Relaxed point defects in GaSb3Zr2 (P-4m2)

Each is one defect in a periodic cell, named by the atoms that it adds and removes. Nearby atoms may have rearranged, and its site needn't be the most stable one. Unless it was free, the lattice is the bulk crystal's, which may come from another functional.

One interstitial H atom (Ga6HSb18Zr12), relaxed in r2SCAN with the lattice free:
37
Lattice="7.8456 0 0 -11.7684 0 8.8169 0 -11.7901 0" pbc="T T T"
Sb 1.943 -9.862 0.027
Sb 5.849 -9.862 0.027
Ga 3.896 -7.883 0.033
Sb 1.943 -5.904 0.027
Sb 5.849 -5.904 0.027
Ga -0.027 -3.95 0.027
Ga 3.896 -3.939 0.02
Sb 1.931 -1.988 0.027
Sb 5.861 -1.988 0.027
Ga -0.027 -0.026 0.027
Ga 3.896 -0.037 0.02
Ga -0.027 -7.883 0.285
Zr -0.027 -9.88 2.329
Zr 3.896 -9.852 2.3
Zr -0.027 -5.886 2.329
Zr 3.896 -5.914 2.3
Zr -0.027 -1.988 2.321
Zr 3.896 -1.988 2.307
Sb -1.988 -7.883 3.449
Sb 1.934 -7.883 3.449
Sb -1.992 -3.947 3.437
Sb 1.938 -3.947 3.437
Sb -1.992 -0.029 3.437
Sb 1.938 -0.029 3.437
Sb -3.95 -9.876 5.366
Sb -0.027 -9.841 5.448
Sb -3.95 -5.89 5.366
Sb -0.027 -5.925 5.448
Sb -3.95 -1.988 5.424
Sb -0.027 -1.988 5.445
Zr -5.891 -7.883 6.554
Zr -2.009 -7.883 6.554
Zr -5.91 -3.951 6.552
Zr -1.989 -3.951 6.552
Zr -5.91 -0.025 6.552
Zr -1.989 -0.025 6.552
H -3.95 -7.883 7.367
